Relaxed structures from a DFT study of Cl substituting for Al at the Σ7 (321)[-111] symmetric tilt grain boundary in CsCl-type RuAl

They can include metastable forms and reference structures, such as a clean host or a free molecule. Learned potentials proposed many of the starting structures, and made any amorphous part.

A periodic cell (Al89ClRu90), relaxed in r2SCAN with the first 24 atoms held:
180
Lattice="8.6113 -6.4441 0 6.889 6.4441 0 0 0 24.3946" pbc="T T T"
Ru 3.424 -1.049 1.202
Ru 8.591 -1.049 1.202
Ru 13.757 -1.049 1.202
Al 6.037 -1.088 1.291
Al 11.203 -1.088 1.291
Al 7.759 5.356 1.291
Al 5.936 -0.895 22.916
Al 11.103 -0.895 22.916
Al 7.659 5.549 22.916
Ru 3.324 -0.909 22.984
Ru 8.491 -0.909 22.984
Ru 13.658 -0.909 22.984
Al 4.276 -3.051 24.081
Al 9.443 -3.051 24.081
Al 5.999 3.393 24.081
Ru 6.864 -3.088 24.207
Ru 12.03 -3.088 24.207
Ru 8.586 3.356 24.207
Al 7.646 -5.486 24.324
Al 4.201 0.958 24.324
Al 9.368 0.958 24.324
Ru 1.652 1.001 24.379
Ru 6.818 1.001 24.379
Ru 11.985 1.001 24.379
Ru 8.752 -5.135 2.071
Ru 5.309 1.313 2.073
Ru 10.473 1.313 2.071
Al 2.758 1.306 2.181
Al 7.925 1.309 2.18
Al 13.09 1.308 2.176
Ru 5.088 -2.88 2.696
Al 7.676 -2.851 2.746
Ru 10.257 -2.883 2.696
Ru 6.811 3.561 2.701
Al 4.232 3.593 2.751
Al 9.398 3.594 2.755
Ru 1.73 -0.547 3.618
Al 4.325 -0.545 3.631
Ru 6.894 -0.543 3.614
Al 9.489 -0.545 3.622
Ru 12.061 -0.545 3.61
Al 14.656 -0.548 3.625
Ru 6.948 -4.66 4.447
Al 9.539 -4.675 4.473
Ru 3.505 1.782 4.455
Al 6.094 1.767 4.484
Ru 8.669 1.784 4.456
Al 11.26 1.774 4.471
Al 6.003 -2.388 5.145
Al 11.171 -2.39 5.146
Ru 3.438 -2.383 5.172
Ru 8.605 -2.384 5.157
Ru 5.161 4.058 5.168
Al 7.729 4.053 5.159
Al 2.606 -0.084 6.005
Ru 5.185 -0.079 6.013
Al 7.771 -0.076 5.996
Ru 10.353 -0.073 5.991
Al 12.936 -0.076 5.98
Ru 6.911 6.364 5.995
Al 7.811 -4.21 6.835
Ru 10.382 -4.218 6.831
Ru 6.939 2.226 6.849
Ru 12.101 2.232 6.831
Al 4.367 2.227 6.855
Al 9.536 2.235 6.855
Ru 6.891 -1.925 7.544
Al 9.471 -1.914 7.517
Ru 12.066 -1.924 7.544
Al 6.032 4.522 7.541
Al 4.297 -1.923 7.556
Ru 8.619 4.507 7.577
Al 0.867 0.346 8.363
Ru 3.455 0.383 8.402
Al 6.035 0.363 8.395
Ru 8.633 0.389 8.386
Al 11.201 0.371 8.362
Ru 13.789 0.374 8.355
Al 6.152 -3.733 9.191
Ru 8.741 -3.745 9.223
Al 11.337 -3.696 9.219
Ru 5.287 2.711 9.269
Al 7.872 2.706 9.26
Ru 10.43 2.698 9.292
Al 2.495 -1.47 9.922
Al 7.665 -1.472 9.862
Ru 10.273 -1.47 9.912
Al 12.83 -1.469 9.881
Ru 5.096 -1.513 9.966
Ru 6.831 4.933 9.963
Al 7.777 -5.567 10.635
Al 4.388 0.917 10.69
Al 9.501 0.889 10.736
Ru 1.795 1.002 10.724
Ru 6.978 0.917 10.791
Ru 12.092 0.952 10.75
Ru 6.847 -3.374 11.729
Ru 3.475 3.054 11.968
Al 6.013 3.067 11.978
Al 11.172 3.133 12.027
Ru 8.656 -1.078 12.15
Al 6.088 -0.973 12.12
Al 11.266 -0.954 12.112
Ru 13.809 -0.947 12.124
Ru 8.591 3.123 12.056
Al 7.809 5.566 12.108
Ru 3.465 -0.886 12.156
Cl 9.016 -3.436 12.64
Ru 6.954 1.02 13.394
Ru 1.781 1.13 13.381
Ru 12.102 1.068 13.373
Al 9.485 1.017 13.476
Al 4.362 1.07 13.489
Al 7.708 -5.498 13.567
Ru 5.063 -1.358 14.285
Al 2.436 -1.33 14.342
Ru 10.271 -1.271 14.348
Ru 6.788 5.059 14.265
Al 12.801 -1.302 14.375
Al 7.627 -1.243 14.437
Ru 5.266 2.863 14.922
Ru 10.415 2.861 14.895
Al 6.091 -3.611 15.027
Ru 8.711 -3.573 14.978
Al 11.318 -3.581 15.023
Al 7.845 2.825 14.954
Al 0.859 0.516 15.826
Ru 3.44 0.533 15.801
Al 6.016 0.532 15.834
Al 11.202 0.556 15.841
Ru 13.785 0.543 15.867
Ru 8.619 0.569 15.857
Ru 8.57 4.662 16.648
Al 4.257 -1.776 16.686
Ru 6.858 -1.79 16.678
Al 9.434 -1.761 16.711
Ru 12.027 -1.773 16.679
Al 5.986 4.673 16.688
Al 7.763 -4.06 17.427
Ru 10.333 -4.068 17.392
Al 4.326 2.38 17.367
Ru 6.894 2.383 17.382
Al 9.498 2.406 17.381
Ru 12.056 2.382 17.404
Ru 8.598 -6.373 18.223
Al 2.57 0.079 18.205
Ru 5.145 0.079 18.211
Al 7.728 0.081 18.227
Ru 10.314 0.089 18.226
Al 12.9 0.081 18.238
Ru 3.398 -2.22 19.057
Al 5.969 -2.227 19.064
Ru 8.568 -2.219 19.072
Al 11.134 -2.23 19.059
Ru 5.121 4.214 19.059
Al 7.693 4.212 19.052
Ru 6.879 -4.508 19.795
Al 9.469 -4.52 19.773
Ru 3.437 1.938 19.778
Al 6.025 1.923 19.767
Ru 8.601 1.939 19.78
Al 11.189 1.929 19.78
Ru 1.687 -0.379 20.597
Al 4.279 -0.358 20.599
Ru 6.85 -0.376 20.603
Al 9.445 -0.356 20.605
Ru 12.019 -0.38 20.605
Al 14.612 -0.362 20.601
Ru 5.06 -2.691 21.478
Al 7.629 -2.705 21.462
Ru 10.228 -2.694 21.477
Al 4.186 3.738 21.457
Al 9.352 3.739 21.455
Ru 6.783 3.751 21.473
Al 2.632 1.491 22.099
Al 7.798 1.493 22.102
Al 12.963 1.493 22.107
Ru 8.641 -4.944 22.183
Ru 5.196 1.501 22.181
Ru 10.36 1.502 22.183

A slab (Al89ClRu90, net moment 10.1 μB), relaxed in r2SCAN with the first 24 atoms held:
180
Lattice="8.6113 -6.4441 0 6.889 6.4441 0 0 0 36.19" pbc="T T F"
Al 6.046 -1.102 15.931
Al 11.212 -1.102 15.931
Al 7.768 5.342 15.931
Ru 3.434 -1.059 16.024
Ru 8.601 -1.059 16.024
Ru 13.768 -1.059 16.024
Ru 1.659 0.991 17.229
Ru 6.826 0.991 17.229
Ru 11.992 0.991 17.229
Al 7.652 -5.491 17.29
Al 4.207 0.953 17.29
Al 9.374 0.953 17.29
Ru 6.867 -3.093 17.421
Ru 12.033 -3.093 17.421
Ru 8.589 3.351 17.421
Al 4.282 -3.061 17.555
Al 9.449 -3.061 17.555
Al 6.005 3.383 17.555
Ru 3.332 -0.911 18.633
Ru 8.499 -0.911 18.633
Ru 13.665 -0.911 18.633
Al 5.945 -0.894 18.704
Al 11.111 -0.894 18.704
Al 7.667 5.55 18.704
Al 7.631 -5.664 6.506
Al 4.186 0.781 6.506
Al 9.353 0.78 6.506
Ru 1.624 0.766 6.578
Ru 6.791 0.766 6.578
Ru 11.958 0.766 6.578
Ru 5.246 -1.435 7.225
Ru 10.413 -1.435 7.225
Ru 6.968 5.009 7.225
Al 2.677 -1.515 7.281
Al 7.844 -1.515 7.281
Al 13.01 -1.515 7.281
Ru 8.778 -3.811 7.876
Ru 5.334 2.633 7.876
Ru 10.501 2.633 7.876
Al 6.173 -3.742 7.994
Al 11.34 -3.742 7.994
Al 7.895 2.702 7.994
Ru 3.469 0.365 8.843
Ru 8.635 0.365 8.843
Ru 13.802 0.365 8.843
Al 0.883 0.329 8.906
Al 6.05 0.329 8.906
Al 11.217 0.329 8.906
Ru 6.952 -1.952 9.628
Ru 12.119 -1.952 9.628
Al 4.36 -1.944 9.615
Al 9.527 -1.944 9.615
Al 6.082 4.5 9.615
Ru 8.674 4.492 9.628
Al 7.852 -4.229 10.344
Al 4.407 2.215 10.344
Al 9.574 2.215 10.344
Ru 10.421 -4.228 10.375
Ru 6.976 2.216 10.375
Ru 12.143 2.216 10.375
Al 2.619 -0.107 11.221
Ru 5.199 -0.102 11.215
Al 7.785 -0.107 11.22
Ru 10.366 -0.102 11.215
Al 12.952 -0.107 11.22
Ru 6.921 6.342 11.215
Ru 3.467 -2.402 12.016
Al 6.038 -2.399 12.049
Ru 8.633 -2.402 12.016
Al 11.204 -2.4 12.049
Ru 5.189 4.042 12.016
Al 7.76 4.045 12.049
Al 9.552 -4.683 12.733
Al 6.108 1.761 12.733
Al 11.275 1.761 12.733
Ru 6.961 -4.68 12.75
Ru 3.517 1.764 12.751
Ru 8.684 1.764 12.75
Ru 1.738 -0.559 13.602
Al 4.333 -0.572 13.589
Ru 6.904 -0.559 13.602
Al 9.499 -0.572 13.589
Ru 12.071 -0.559 13.602
Al 14.666 -0.572 13.589
Al 7.702 -2.863 14.444
Al 4.257 3.581 14.444
Al 9.424 3.581 14.444
Ru 5.109 -2.897 14.514
Ru 10.276 -2.897 14.515
Ru 6.831 3.547 14.514
Al 2.777 1.296 15.032
Al 7.944 1.296 15.031
Al 13.111 1.297 15.031
Ru 8.77 -5.151 15.141
Ru 5.326 1.294 15.142
Ru 10.493 1.293 15.142
Ru 8.64 -4.948 19.436
Ru 5.195 1.495 19.433
Ru 10.363 1.493 19.434
Al 2.627 1.494 19.507
Al 7.794 1.49 19.507
Al 12.962 1.492 19.51
Ru 5.069 -2.691 20.147
Ru 6.789 3.754 20.145
Al 7.642 -2.704 20.18
Ru 10.235 -2.689 20.151
Al 4.194 3.739 20.172
Al 9.36 3.736 20.165
Ru 1.689 -0.378 21.025
Al 4.283 -0.358 21.026
Ru 6.857 -0.378 21.03
Al 9.449 -0.363 21.034
Ru 12.021 -0.378 21.031
Al 14.614 -0.361 21.027
Ru 6.867 -4.512 21.836
Al 9.453 -4.517 21.848
Ru 3.421 1.935 21.828
Al 6.007 1.927 21.841
Ru 8.591 1.932 21.826
Al 11.174 1.921 21.844
Ru 3.392 -2.216 22.567
Al 5.963 -2.227 22.564
Ru 8.563 -2.214 22.594
Al 11.135 -2.222 22.58
Ru 5.114 4.231 22.576
Al 7.682 4.216 22.558
Ru 8.58 -6.364 23.426
Al 2.557 0.091 23.412
Ru 5.139 0.086 23.425
Al 7.731 0.089 23.424
Ru 10.306 0.078 23.439
Al 12.891 0.082 23.43
Al 7.731 -4.067 24.22
Ru 10.308 -4.053 24.229
Al 4.285 2.396 24.205
Ru 6.867 2.381 24.217
Al 9.451 2.383 24.204
Ru 12.028 2.378 24.225
Ru 8.548 4.674 24.943
Al 4.248 -1.763 24.958
Ru 6.831 -1.774 24.952
Ru 11.991 -1.764 24.99
Al 9.435 -1.748 25.034
Al 5.964 4.678 24.972
Ru 3.434 0.548 25.801
Al 6.034 0.541 25.833
Ru 13.761 0.548 25.827
Al 0.86 0.551 25.821
Ru 8.608 0.551 25.829
Al 11.188 0.525 25.863
Al 6.018 -3.608 26.617
Ru 8.612 -3.605 26.603
Al 11.181 -3.598 26.62
Ru 5.159 2.815 26.584
Al 7.741 2.847 26.601
Ru 10.336 2.838 26.576
Al 2.514 -1.341 27.232
Al 7.647 -1.328 27.22
Al 12.869 -1.388 27.295
Ru 6.836 5.167 27.34
Ru 5.081 -1.29 27.353
Ru 10.247 -1.279 27.567
Al 7.829 -5.392 28.201
Al 4.367 1.069 28.206
Al 9.556 1.106 28.203
Ru 1.824 0.919 28.295
Ru 12.186 0.945 28.295
Ru 6.976 0.96 28.324
Al 4.364 -3.2 28.924
Al 6.054 3.303 28.886
Al 9.523 -3.299 28.952
Ru 12.062 -3.112 29.039
Ru 6.932 -3.034 28.986
Ru 8.63 3.408 28.989
Ru 8.447 -0.92 29.523
Ru 3.206 -0.912 29.594
Ru 13.488 -0.829 29.595
Al 5.783 -0.854 29.682
Al 7.432 5.607 29.702
Cl 12.105 -1.939 31.133

A slab (Al89ClRu90, net moment 10.8 μB), relaxed in r2SCAN with the first 24 atoms held:
180
Lattice="8.6113 -6.4441 0 6.889 6.4441 0 0 0 36.19" pbc="T T F"
Al 6.046 -1.102 15.931
Al 11.212 -1.102 15.931
Al 7.768 5.342 15.931
Ru 3.434 -1.059 16.024
Ru 8.601 -1.059 16.024
Ru 13.768 -1.059 16.024
Ru 1.659 0.991 17.229
Ru 6.826 0.991 17.229
Ru 11.992 0.991 17.229
Al 7.652 -5.491 17.29
Al 4.207 0.953 17.29
Al 9.374 0.953 17.29
Ru 6.867 -3.093 17.421
Ru 12.033 -3.093 17.421
Ru 8.589 3.351 17.421
Al 4.282 -3.061 17.555
Al 9.449 -3.061 17.555
Al 6.005 3.383 17.555
Ru 3.332 -0.911 18.633
Ru 8.499 -0.911 18.633
Ru 13.665 -0.911 18.633
Al 5.945 -0.894 18.704
Al 11.111 -0.894 18.704
Al 7.667 5.55 18.704
Cl 5.359 2.142 5.4
Al 7.581 -5.628 6.506
Al 9.271 0.741 6.504
Ru 6.703 0.64 6.581
Ru 11.916 0.773 6.584
Ru 1.64 0.726 6.674
Ru 10.439 -1.439 7.225
Ru 7.012 5.082 7.231
Al 2.694 -1.65 7.253
Al 7.901 -1.555 7.282
Al 13.01 -1.456 7.313
Ru 5.284 -1.363 7.293
Ru 5.327 2.693 7.806
Ru 8.79 -3.848 7.88
Ru 10.487 2.579 7.884
Al 6.161 -3.722 7.99
Al 11.355 -3.705 8.022
Al 7.861 2.651 8.028
Ru 3.464 0.339 8.628
Ru 8.646 0.341 8.85
Al 11.225 0.312 8.929
Al 6.088 0.414 8.941
Ru 13.803 0.383 8.856
Al 0.865 0.322 8.983
Al 4.351 -1.964 9.628
Al 9.535 -1.958 9.623
Ru 12.135 -1.952 9.647
Ru 6.945 -1.943 9.609
Al 6.083 4.496 9.599
Ru 8.675 4.481 9.617
Al 4.401 2.193 10.301
Al 7.852 -4.215 10.354
Ru 10.432 -4.239 10.376
Ru 6.969 2.239 10.393
Al 9.571 2.204 10.352
Ru 12.143 2.21 10.383
Al 2.634 -0.106 11.164
Ru 5.186 -0.101 11.197
Al 7.779 -0.109 11.221
Ru 10.365 -0.108 11.23
Al 12.952 -0.107 11.232
Ru 6.919 6.334 11.237
Ru 3.466 -2.402 12.017
Al 6.043 -2.398 12.037
Ru 8.638 -2.404 12.015
Ru 5.188 4.036 12.017
Al 11.204 -2.404 12.055
Al 7.763 4.043 12.059
Al 9.557 -4.683 12.734
Ru 3.52 1.759 12.734
Al 6.106 1.754 12.737
Al 11.276 1.763 12.739
Ru 6.963 -4.681 12.754
Ru 8.686 1.758 12.754
Ru 1.744 -0.558 13.593
Al 4.335 -0.572 13.582
Ru 6.902 -0.562 13.596
Al 9.497 -0.579 13.596
Ru 12.075 -0.561 13.607
Al 14.666 -0.58 13.6
Al 7.704 -2.862 14.442
Al 4.259 3.577 14.443
Al 9.425 3.579 14.445
Ru 5.111 -2.896 14.516
Ru 10.28 -2.902 14.519
Ru 6.834 3.542 14.519
Al 2.781 1.293 15.024
Al 7.943 1.29 15.031
Al 13.113 1.298 15.034
Ru 8.773 -5.153 15.143
Ru 5.324 1.292 15.143
Ru 10.495 1.291 15.144
Ru 8.64 -4.949 19.434
Ru 5.196 1.495 19.434
Ru 10.363 1.495 19.433
Al 2.628 1.492 19.509
Al 7.795 1.492 19.51
Al 12.962 1.492 19.51
Ru 5.069 -2.69 20.148
Ru 10.236 -2.69 20.148
Ru 6.791 3.754 20.148
Al 7.638 -2.707 20.17
Al 4.194 3.737 20.17
Al 9.361 3.737 20.17
Ru 1.689 -0.379 21.029
Al 4.283 -0.359 21.029
Ru 6.856 -0.379 21.029
Al 9.45 -0.359 21.029
Ru 12.022 -0.379 21.029
Al 14.617 -0.359 21.029
Ru 6.866 -4.51 21.833
Al 9.452 -4.52 21.842
Ru 3.422 1.934 21.833
Al 6.008 1.924 21.842
Ru 8.588 1.934 21.832
Al 11.174 1.924 21.843
Ru 3.394 -2.215 22.574
Al 5.965 -2.224 22.574
Ru 8.56 -2.215 22.574
Al 11.132 -2.224 22.574
Ru 5.116 4.229 22.574
Al 7.688 4.22 22.574
Ru 8.581 -6.359 23.431
Al 2.557 0.083 23.42
Ru 5.137 0.085 23.431
Al 7.724 0.083 23.42
Ru 10.304 0.085 23.431
Al 12.891 0.083 23.42
Al 7.73 -4.051 24.212
Ru 10.308 -4.065 24.221
Al 4.285 2.393 24.211
Ru 6.864 2.379 24.221
Al 9.452 2.393 24.211
Ru 12.03 2.379 24.222
Al 4.25 -1.766 24.973
Ru 6.831 -1.765 24.973
Al 9.417 -1.766 24.973
Ru 11.998 -1.765 24.973
Al 5.972 4.678 24.972
Ru 8.554 4.679 24.973
Al 0.866 0.547 25.844
Ru 3.437 0.548 25.815
Al 6.032 0.547 25.844
Ru 8.604 0.548 25.815
Al 11.199 0.547 25.844
Ru 13.771 0.548 25.815
Al 6.014 -3.605 26.61
Ru 8.601 -3.61 26.594
Al 11.18 -3.605 26.61
Ru 5.157 2.834 26.594
Al 7.736 2.839 26.61
Ru 10.324 2.834 26.594
Al 2.518 -1.329 27.286
Al 7.685 -1.329 27.286
Al 12.852 -1.329 27.286
Ru 5.105 -1.296 27.357
Ru 10.272 -1.296 27.357
Ru 6.827 5.148 27.357
Al 7.806 -5.405 28.201
Al 4.361 1.039 28.201
Al 9.528 1.039 28.201
Ru 1.803 0.967 28.323
Ru 6.969 0.967 28.323
Ru 12.136 0.967 28.323
Al 4.338 -3.182 28.937
Al 9.504 -3.182 28.937
Al 6.06 3.262 28.937
Ru 6.904 -3.088 28.989
Ru 12.071 -3.088 28.989
Ru 8.626 3.356 28.989
Ru 3.263 -0.901 29.62
Ru 8.43 -0.901 29.62
Ru 13.596 -0.901 29.62
Al 5.823 -0.876 29.695
Al 10.99 -0.876 29.695
Al 7.545 5.568 29.695

A slab (Al89ClRu90, net moment 10.6 μB), relaxed in r2SCAN with the first 24 atoms held:
180
Lattice="8.6113 -6.4441 0 6.889 6.4441 0 0 0 36.19" pbc="T T F"
Al 6.046 -1.102 15.931
Al 11.212 -1.102 15.931
Al 7.768 5.342 15.931
Ru 3.434 -1.059 16.024
Ru 8.601 -1.059 16.024
Ru 13.768 -1.059 16.024
Ru 1.659 0.991 17.229
Ru 6.826 0.991 17.229
Ru 11.992 0.991 17.229
Al 7.652 -5.491 17.29
Al 4.207 0.953 17.29
Al 9.374 0.953 17.29
Ru 6.867 -3.093 17.421
Ru 12.033 -3.093 17.421
Ru 8.589 3.351 17.421
Al 4.282 -3.061 17.555
Al 9.449 -3.061 17.555
Al 6.005 3.383 17.555
Ru 3.332 -0.911 18.633
Ru 8.499 -0.911 18.633
Ru 13.665 -0.911 18.633
Al 5.945 -0.894 18.704
Al 11.111 -0.894 18.704
Al 7.667 5.55 18.704
Al 7.631 -5.663 6.506
Al 4.186 0.781 6.506
Al 9.353 0.781 6.506
Ru 1.624 0.766 6.578
Ru 6.791 0.766 6.578
Ru 11.958 0.766 6.578
Ru 5.246 -1.435 7.225
Ru 10.413 -1.435 7.225
Ru 6.968 5.009 7.225
Al 2.677 -1.515 7.281
Al 7.844 -1.515 7.281
Al 13.01 -1.515 7.281
Ru 8.779 -3.811 7.876
Ru 5.334 2.633 7.876
Ru 10.501 2.633 7.876
Al 6.173 -3.742 7.994
Al 11.34 -3.742 7.994
Al 7.896 2.702 7.994
Ru 3.469 0.365 8.843
Ru 8.636 0.365 8.843
Ru 13.802 0.365 8.843
Al 0.884 0.329 8.906
Al 6.05 0.329 8.906
Al 11.217 0.329 8.906
Ru 6.952 -1.952 9.628
Ru 12.119 -1.952 9.628
Al 4.36 -1.944 9.615
Al 9.527 -1.943 9.615
Al 6.082 4.501 9.615
Ru 8.674 4.492 9.628
Al 7.852 -4.229 10.344
Al 4.407 2.215 10.344
Al 9.574 2.215 10.344
Ru 10.421 -4.228 10.375
Ru 6.976 2.216 10.375
Ru 12.143 2.216 10.375
Al 2.619 -0.106 11.221
Ru 5.199 -0.102 11.215
Al 7.785 -0.106 11.22
Ru 10.366 -0.102 11.215
Al 12.952 -0.107 11.221
Ru 6.921 6.343 11.215
Ru 3.467 -2.402 12.016
Al 6.038 -2.399 12.049
Ru 8.634 -2.402 12.016
Al 11.205 -2.399 12.049
Ru 5.189 4.042 12.016
Al 7.76 4.045 12.049
Al 9.553 -4.683 12.733
Al 6.108 1.761 12.733
Al 11.275 1.761 12.733
Ru 6.962 -4.68 12.75
Ru 3.517 1.765 12.751
Ru 8.684 1.764 12.75
Ru 1.738 -0.558 13.602
Al 4.333 -0.572 13.589
Ru 6.905 -0.559 13.602
Al 9.5 -0.572 13.589
Ru 12.072 -0.559 13.602
Al 14.666 -0.572 13.589
Al 7.702 -2.863 14.444
Al 4.257 3.581 14.444
Al 9.424 3.582 14.444
Ru 5.109 -2.897 14.514
Ru 10.276 -2.897 14.514
Ru 6.832 3.547 14.514
Al 2.778 1.297 15.032
Al 7.945 1.296 15.031
Al 13.111 1.297 15.031
Ru 8.771 -5.15 15.141
Ru 5.326 1.293 15.142
Ru 10.493 1.294 15.142
Ru 8.64 -4.949 19.436
Ru 5.195 1.495 19.434
Ru 10.363 1.495 19.434
Al 2.628 1.492 19.509
Al 7.794 1.49 19.508
Al 12.962 1.494 19.509
Ru 5.069 -2.689 20.149
Ru 10.235 -2.691 20.148
Ru 6.79 3.754 20.146
Al 7.641 -2.704 20.178
Al 4.193 3.738 20.17
Al 9.36 3.737 20.168
Ru 1.688 -0.377 21.028
Al 4.282 -0.359 21.029
Ru 6.856 -0.379 21.031
Al 9.449 -0.362 21.029
Ru 12.021 -0.378 21.027
Al 14.614 -0.36 21.029
Ru 6.867 -4.509 21.834
Al 9.453 -4.517 21.849
Ru 3.422 1.933 21.831
Al 6.007 1.925 21.843
Ru 8.59 1.932 21.827
Al 11.175 1.922 21.844
Ru 3.392 -2.217 22.571
Al 5.966 -2.224 22.574
Ru 8.563 -2.212 22.589
Al 11.131 -2.225 22.569
Ru 5.114 4.228 22.573
Al 7.684 4.218 22.565
Ru 8.579 -6.36 23.429
Al 2.557 0.088 23.418
Ru 5.137 0.085 23.428
Al 7.726 0.086 23.424
Ru 10.302 0.077 23.433
Al 12.889 0.083 23.417
Al 7.734 -4.051 24.215
Ru 10.312 -4.056 24.231
Al 4.29 2.39 24.211
Ru 6.867 2.38 24.218
Al 9.45 2.384 24.206
Ru 12.03 2.38 24.224
Al 4.249 -1.762 24.963
Ru 6.832 -1.764 24.972
Al 9.428 -1.753 25.025
Ru 11.986 -1.769 24.969
Al 5.965 4.678 24.966
Ru 8.545 4.677 24.958
Al 0.862 0.548 25.835
Ru 3.436 0.549 25.816
Al 6.033 0.549 25.845
Ru 8.604 0.542 25.827
Al 11.183 0.529 25.837
Ru 13.763 0.555 25.811
Al 6.016 -3.601 26.615
Ru 8.609 -3.605 26.595
Al 11.189 -3.6 26.624
Ru 5.161 2.829 26.596
Al 7.737 2.842 26.603
Ru 10.329 2.837 26.573
Al 12.859 -1.351 27.245
Al 2.501 -1.348 27.257
Al 7.65 -1.324 27.275
Ru 5.078 -1.286 27.36
Ru 6.816 5.152 27.351
Ru 10.264 -1.28 27.522
Al 7.804 -5.412 28.187
Al 4.371 1.085 28.213
Al 9.538 1.083 28.187
Ru 1.812 0.93 28.307
Ru 12.155 0.943 28.269
Ru 6.991 0.971 28.329
Al 9.474 -3.314 28.95
Al 4.342 -3.201 28.918
Al 6.032 3.282 28.927
Ru 6.906 -3.086 28.98
Ru 12.064 -3.034 28.991
Ru 8.621 3.374 28.989
Ru 3.268 -0.898 29.587
Ru 8.555 -0.945 29.565
Ru 13.52 -0.873 29.562
Al 5.881 -0.871 29.662
Al 7.494 5.582 29.69
Cl 10.486 -2.196 30.834
